Relaxed surfaces of WAlO4 (C2/m)

Miller indices refer to the conventional cell with roughly a = 9.1 Å, b = 5.7 Å, c = 4.5 Å, beta = 92.3°. A slab's termination, or an adsorbate's site, needn't be the most stable one. Unless it was free, the lattice is the bulk crystal's, which may come from another functional.

A (100) slab (6 Al, 24 O and 6 W atoms), relaxed in r2SCAN:
36
Lattice="4.5604 0 0 0 5.7198 0 0 0 28.2052" pbc="T T F"
O 0.869 1.436 8.046
O 0.869 4.284 8.046
Al 1.707 0 8.446
O 3.14 2.86 8.615
O 3.361 0 8.678
W 4.318 1.627 9.495
W 4.318 4.093 9.495
O 0.953 0 10.209
O 0.885 2.86 10.522
O 3.099 1.418 10.977
O 3.099 4.302 10.977
Al 2.15 0 11.736
Al 2.238 2.86 11.902
O 1.267 1.403 12.674
O 1.267 4.317 12.674
O 3.449 0 13.124
O 3.575 2.86 13.25
W 0 1.305 14.103
W 0 4.415 14.103
O 0.986 2.86 14.956
O 1.111 0 15.082
O 3.293 1.403 15.531
O 3.293 4.317 15.531
Al 2.322 2.86 16.303
Al 2.411 0 16.469
O 1.461 1.418 17.228
O 1.461 4.302 17.228
O 3.676 2.86 17.683
O 3.608 0 17.996
W 0.243 1.627 18.71
W 0.243 4.093 18.71
O 1.2 0 19.527
O 1.421 2.86 19.59
Al 2.854 0 19.76
O 3.692 1.436 20.159
O 3.692 4.284 20.159
